Relaxed surfaces of TaTe2 (C2/m)

Miller indices refer to the conventional cell with roughly a = 19.2 Å, b = 3.6 Å, c = 9.3 Å, beta = 134.2°. A slab's termination, or an adsorbate's site, needn't be the most stable one. Unless it was free, the lattice is the bulk crystal's, which may come from another functional.

A (001) slab (6 Ta and 12 Te atoms), relaxed in r2SCAN+rVV10:
18
Lattice="3.6621 0 0 1.8311 9.6755 0 0 0 25.6779" pbc="T T F"
Te 1.831 1.008 7.531
Te 1.831 7.595 7.455
Te 3.662 4.321 7.995
Ta 3.662 6.896 9.388
Ta 1.831 2.777 9.535
Ta 1.831 9.665 9.459
Te 1.831 5.353 10.888
Te 3.662 2.066 11.441
Te 3.662 8.684 11.365
Te 3.662 4.552 14.237
Te 1.831 7.611 14.313
Te 1.831 1.266 14.79
Ta 1.831 3.841 16.143
Ta 3.662 6.629 16.218
Ta 1.831 9.398 16.289
Te 3.662 2.298 17.683
Te 1.831 5.611 18.147
Te 3.662 8.7 18.223

A (31-2) slab (12 Ta and 24 Te atoms), relaxed in r2SCAN+rVV10:
36
Lattice="7.6599 0 0 2.5479 10.8304 0 0 0 27.1761" pbc="T T F"
Te 5.973 5.945 7.43
Te 5.202 2.318 7.472
Te 6.792 9.51 7.464
Ta 4.819 0.451 9.416
Ta 5.703 4.167 9.447
Ta 6.481 7.66 9.513
Te 4.074 8.238 10.379
Te 3.34 4.701 10.457
Te 2.572 1.018 10.595
Te 6.594 1.996 10.903
Te 8.25 9.176 10.942
Te 7.454 5.578 10.993
Ta 4.178 2.825 12.326
Ta 4.968 6.318 12.331
Ta 5.713 9.437 12.305
Te 2.404 6.832 13.201
Te 3.279 10.297 13.26
Te 1.766 3.175 13.464
Te 4.878 0.439 13.712
Te 5.913 4.147 13.916
Te 6.788 7.612 13.975
Ta 4.224 8.125 14.845
Ta 2.466 0.788 14.85
Ta 3.479 5.007 14.871
Te 8.601 5.267 16.234
Te 9.398 8.866 16.183
Te 7.71 1.617 16.273
Te 4.072 2.595 16.581
Te 5.852 9.742 16.719
Te 5.118 6.206 16.797
Ta 2.711 6.784 17.663
Ta 3.489 10.277 17.729
Ta 1.825 3.162 17.76
Te 1.442 1.296 19.705
Te 2.4 4.934 19.712
Te 3.219 8.498 19.747

A (31-2) slab (18 Ta and 36 Te atoms), relaxed in r2SCAN+rVV10:
54
Lattice="7.6599 0 0 2.5479 10.8304 0 0 0 32.9683" pbc="T T F"
Te 6.01 5.959 7.401
Te 5.347 2.358 7.455
Te 6.953 9.527 7.48
Ta 4.91 0.534 9.411
Ta 5.735 4.203 9.48
Ta 6.552 7.618 9.454
Te 3.28 4.769 10.27
Te 4.165 8.248 10.354
Te 2.638 1.077 10.563
Te 6.688 2.011 10.94
Te 8.256 9.216 10.948
Te 7.551 5.594 10.971
Ta 4.336 3.034 12.12
Ta 4.994 6.095 12.175
Ta 5.71 9.507 12.316
Te 2.458 6.802 13.18
Te 3.277 10.311 13.278
Te 1.954 3.059 13.483
Te 4.607 0.601 13.722
Te 6.035 4.122 13.921
Te 6.732 7.61 13.901
Ta 3.563 4.967 14.794
Ta 4.207 8.121 14.851
Ta 2.197 0.717 15.256
Te 9.404 8.915 16.147
Te 7.446 1.567 16.228
Te 8.847 5.089 16.38
Te 3.706 2.651 16.588
Te 5.108 6.173 16.74
Te 5.697 9.655 16.822
Ta 2.697 7.023 17.712
Ta 3.234 10.449 18.117
Ta 1.33 2.773 18.174
Te 6.518 3.618 19.048
Te 5.821 0.13 19.068
Te 7.946 7.139 19.247
Te 2.939 4.681 19.485
Te 4.164 8.259 19.69
Te 2.435 0.938 19.788
Ta 9.391 9.064 20.653
Ta 7.559 1.645 20.794
Ta 8.217 4.706 20.848
Te 5.002 2.146 21.998
Te 5.865 5.729 22.028
Te 6.845 9.354 22.021
Te 2.255 6.663 22.406
Te 3.277 10.323 22.615
Te 1.613 2.971 22.699
Ta 6.001 0.122 23.514
Ta 6.818 3.537 23.488
Ta 7.643 7.206 23.557
Te 7.206 5.382 25.513
Te 8.148 9.043 25.488
Te 6.543 1.781 25.567

A (20-1) slab (6 Ta and 12 Te atoms), relaxed in r2SCAN+rVV10:
18
Lattice="3.6621 0 0 -1.8311 7.4378 0 0 0 30.4313" pbc="T T F"
Te 1.831 4.487 7.089
Te 0 0.795 8.079
Ta 0 6.175 8.22
Te 0 5.322 10.684
Ta 0 0.064 10.929
Te 1.831 2.173 10.894
Ta 1.831 1.054 13.355
Te 1.831 6.443 13.545
Te 0 3.07 14.165
Te 1.831 0.906 16.267
Te 1.831 4.971 16.886
Ta 0 2.922 17.076
Te 0 1.803 19.538
Ta 1.831 3.912 19.502
Te 0 6.092 19.747
Ta 0 5.239 22.211
Te 1.831 3.181 22.352
Te 1.831 6.927 23.342

A (31-1) slab (12 Ta and 24 Te atoms), relaxed in r2SCAN+rVV10:
36
Lattice="7.6599 0 0 -2.4858 9.8498 0 0 0 26.6087" pbc="T T F"
Te 1.717 1.232 7.045
Te 3.64 4.488 7.14
Te 5.416 7.683 7.124
Ta 1.823 3.345 8.77
Ta -2.459 9.789 8.805
Ta 3.596 6.658 8.895
Te 6.918 2.527 9.492
Te 1.04 5.86 9.559
Te 2.666 9.149 9.552
Te 5.218 5.754 10.733
Te -0.836 8.968 10.698
Te 3.193 2.562 10.832
Ta 0.634 1.396 11.815
Ta 2.743 5.33 11.912
Ta 4.283 8.241 11.863
Te 0.291 4.135 12.667
Te 5.838 0.909 12.773
Te 1.709 7.65 12.79
Te 4.37 4.193 13.836
Te -1.647 7.302 13.819
Te 2.257 0.967 13.942
Ta 3.439 6.711 14.745
Ta 4.979 9.622 14.697
Ta 1.914 3.706 14.794
Te 7.015 2.541 15.777
Te 0.898 5.984 15.911
Te 2.504 9.198 15.876
Te -0.978 9.092 17.049
Te 3.29 2.576 17.117
Te 5.056 5.803 17.057
Ta 4.126 8.294 17.714
Ta 0.724 1.757 17.839
Ta 2.521 5.163 17.803
Te 6.568 0.615 19.469
Te 2.306 7.269 19.485
Te 0.831 3.87 19.564

A (31-1) slab (18 Ta and 36 Te atoms), relaxed in r2SCAN+rVV10:
54
Lattice="7.6599 0 0 -2.4858 9.8498 0 0 0 32.9776" pbc="T T F"
Te 1.751 1.165 7.032
Te 3.591 4.491 7.099
Te 5.509 7.628 7.164
Ta 1.796 3.282 8.725
Ta 3.616 6.665 8.841
Ta -2.441 9.772 8.834
Te 6.88 2.541 9.458
Te 1.057 5.821 9.534
Te 2.645 9.133 9.467
Te 5.201 5.749 10.722
Te -0.765 8.915 10.674
Te 3.172 2.54 10.798
Ta 0.568 1.332 11.654
Ta 4.315 8.33 11.737
Ta 2.724 5.294 11.89
Te 5.788 0.947 12.727
Te 1.743 7.626 12.743
Te 0.384 4.027 12.76
Te -1.645 7.343 13.787
Te 2.139 1.064 13.893
Te 4.308 4.203 13.857
Ta 4.915 9.639 14.635
Ta 3.463 6.783 14.707
Ta 1.921 3.719 15.137
Te -0.442 2.424 15.94
Te 2.498 9.202 15.882
Te 0.995 6.022 16.021
Te 4.977 5.765 16.956
Te -1.247 9.363 17.038
Te 3.473 2.585 17.096
Ta 4.05 8.068 17.841
Ta 1.057 2.148 18.342
Ta 2.508 5.004 18.27
Te 6.318 0.874 19.085
Te 1.663 7.584 19.121
Te -0.044 4.444 19.191
Te 4.228 4.161 20.235
Te 5.587 7.76 20.217
Te 2.669 0.991 20.25
Ta 3.248 6.493 21.088
Ta 1.656 3.457 21.241
Ta 0.229 0.605 21.324
Te 2.8 9.247 22.179
Te 6.736 2.872 22.304
Te 0.77 6.038 22.255
Te 4.914 5.966 23.443
Te 3.326 2.654 23.51
Te -0.909 9.246 23.52
Ta 0.752 2.015 24.143
Ta 2.355 5.122 24.137
Ta 4.175 8.505 24.252
Te 0.462 4.159 25.813
Te 6.706 0.773 25.945
Te 2.38 7.296 25.879

A (40-1) slab (9 Ta and 18 Te atoms), relaxed in r2SCAN+rVV10:
27
Lattice="3.6621 0 0 -1.8311 14.0214 0 0 0 33.3392" pbc="T T F"
Te 0 0.408 7.219
Ta 1.831 0.813 9.201
Te 0 2.45 10.45
Te 0 12.565 10.509
Te 1.831 5.761 11.995
Ta 0 0.049 12.136
Te 1.831 1.674 13.46
Te 1.831 11.571 13.462
Ta 0 6.381 13.944
Ta 0 13.274 14.641
Te 1.831 8.141 15.024
Te 0 4.127 15.294
Te 0 0.274 16.554
Ta 1.831 5.782 16.67
Te 0 11.289 16.785
Te 0 7.436 18.045
Te 1.831 3.422 18.315
Ta 1.831 12.311 18.698
Ta 0 5.182 19.396
Te 1.831 9.89 19.88
Te 0 14.014 19.877
Ta 0 11.514 21.203
Te 1.831 5.803 21.344
Te 1.831 13.019 22.83
Te 0 9.113 22.89
Ta 1.831 10.75 24.138
Te 0 11.155 26.12

A (20-3) slab (12 Ta and 24 Te atoms), relaxed in r2SCAN+rVV10:
36
Lattice="3.6621 0 0 1.8311 23.4111 0 0 0 28.3282" pbc="T T F"
Te 3.662 17.03 7.589
Te 1.831 20.072 8.392
Ta 1.831 15.782 9.231
Te 3.662 13.815 9.736
Te 3.662 23.086 9.847
Ta 3.662 18.675 10.013
Te 3.662 2.957 10.258
Ta 1.831 21.153 10.872
Te 1.831 5.883 11.225
Te 1.831 17.058 11.501
Ta 1.831 1.748 11.918
Te 3.662 19.944 12.528
Te 3.662 8.933 12.59
Ta 3.662 4.361 12.777
Te 1.831 23.239 12.89
Te 1.831 12.183 13.057
Ta 1.831 7.041 13.635
Te 3.662 15.113 13.994
Te 1.831 2.89 14.335
Ta 3.662 10.962 14.693
Te 3.662 5.82 15.271
Te 1.831 18.175 15.438
Ta 1.831 13.642 15.552
Te 1.831 9.07 15.738
Te 3.662 21.47 15.8
Ta 3.662 16.255 16.411
Te 3.662 0.945 16.827
Te 3.662 12.12 17.103
Ta 1.831 20.261 17.456
Te 1.831 15.046 18.07
Ta 3.662 22.739 18.316
Te 3.662 18.329 18.482
Te 1.831 4.188 18.592
Ta 3.662 2.221 19.098
Te 1.831 21.342 19.936
Te 1.831 0.973 20.739

A (30-2) slab (15 Ta and 30 Te atoms), relaxed in r2SCAN+rVV10:
45
Lattice="3.6621 0 0 0 27.7301 0 0 0 30.1074" pbc="T T F"
Te 0 12.862 7.488
Te 0 9.002 7.819
Ta 1.831 10.971 8.314
Te 1.831 15.14 9.665
Te 1.831 5.953 10.028
Te 1.831 2.106 10.325
Ta 0 13.137 10.405
Ta 0 4.069 10.854
Te 1.831 11.005 10.918
Te 0 8.172 12.207
Te 0 26.622 12.165
Ta 1.831 14.878 12.359
Te 0 17.064 12.393
Te 0 22.807 12.585
Ta 1.831 6.206 12.962
Ta 1.831 24.782 13.106
Te 0 13.02 13.225
Te 0 4.073 13.468
Te 1.831 19.71 14.301
Te 1.831 1.091 14.372
Ta 0 7.97 14.896
Te 1.831 10.124 14.967
Te 1.831 15.702 15.14
Ta 0 26.778 15.054
Ta 0 17.856 15.212
Te 1.831 24.735 15.735
Te 1.831 6.116 15.806
Te 0 21.753 16.639
Te 0 12.806 16.883
Ta 1.831 1.044 17.001
Ta 1.831 19.62 17.145
Te 0 3.019 17.522
Te 0 8.761 17.714
Ta 1.831 10.948 17.748
Te 0 17.654 17.9
Te 0 26.934 17.943
Te 1.831 14.821 19.189
Ta 0 21.757 19.253
Ta 0 12.689 19.702
Te 1.831 23.72 19.782
Te 1.831 19.873 20.08
Te 1.831 10.686 20.443
Ta 1.831 14.855 21.793
Te 0 16.824 22.288
Te 0 12.964 22.62

A (100) slab (6 Ta and 12 Te atoms), relaxed in r2SCAN+rVV10:
18
Lattice="3.6621 0 0 0 9.4756 0 0 0 29.9941" pbc="T T F"
Te 0 2.8 7.651
Ta 1.831 2.098 9.549
Te 1.831 8.948 9.504
Te 0 2.851 11.459
Te 0 6.584 11.57
Ta 0 9.413 11.672
Ta 1.831 7.481 13.443
Te 1.831 0.684 13.63
Te 1.831 4.727 14.379
Te 0 7.466 15.615
Te 0 2.033 16.364
Ta 0 4.712 16.551
Ta 1.831 2.779 18.322
Te 1.831 5.608 18.424
Te 1.831 9.342 18.535
Ta 0 0.62 20.445
Te 0 3.244 20.49
Te 1.831 9.393 22.343

A (10-1) slab (9 Ta and 18 Te atoms), relaxed in r2SCAN+rVV10:
27
Lattice="3.6621 0 0 0 14.4252 0 0 0 29.464" pbc="T T F"
Te 0 1.649 7.565
Ta 1.831 0.1 8.928
Te 1.831 4.476 8.943
Te 0 12.498 9.03
Ta 0 2.792 10.262
Te 0 7.147 10.943
Te 1.831 0.913 11.403
Ta 1.831 5.053 11.586
Te 1.831 10.285 11.983
Te 0 3.546 12.977
Ta 0 8.779 13.37
Te 0 12.961 13.503
Te 1.831 6.705 13.966
Ta 1.831 11.194 14.732
Te 1.831 1.259 15.498
Te 0 9.428 15.961
Ta 0 13.61 16.094
Te 0 4.418 16.487
Te 1.831 12.104 17.481
Ta 1.831 2.91 17.878
Te 1.831 7.051 18.061
Te 0 0.817 18.521
Ta 0 5.171 19.202
Te 0 9.891 20.434
Te 1.831 3.488 20.521
Ta 1.831 7.864 20.536
Te 0 6.315 21.899

A (201) slab (9 Ta and 18 Te atoms), relaxed in r2SCAN+rVV10:
27
Lattice="3.6621 0 0 1.8311 17.6488 0 0 0 28.2798" pbc="T T F"
Te 3.662 3.988 7.847
Te 1.831 0.217 8.334
Ta 1.831 2.636 9.354
Te 1.831 14.903 9.382
Ta 1.831 17.506 10.519
Te 3.662 12.155 11.188
Te 3.662 2.646 11.407
Ta 3.662 15.056 11.453
Te 1.831 8.928 11.975
Te 3.662 17.474 12.618
Te 3.662 6.062 13.045
Ta 1.831 11.305 13.186
Te 1.831 14.205 13.435
Ta 3.662 8.716 14.14
Te 1.831 3.227 14.845
Ta 1.831 6.127 15.094
Te 3.662 11.37 15.234
Te 1.831 17.607 15.662
Te 1.831 8.504 16.305
Ta 3.662 2.376 16.827
Te 3.662 14.786 16.873
Te 3.662 5.277 17.092
Ta 3.662 17.575 17.761
Te 1.831 2.529 18.898
Ta 1.831 14.796 18.926
Te 1.831 17.215 19.946
Te 3.662 13.444 20.433
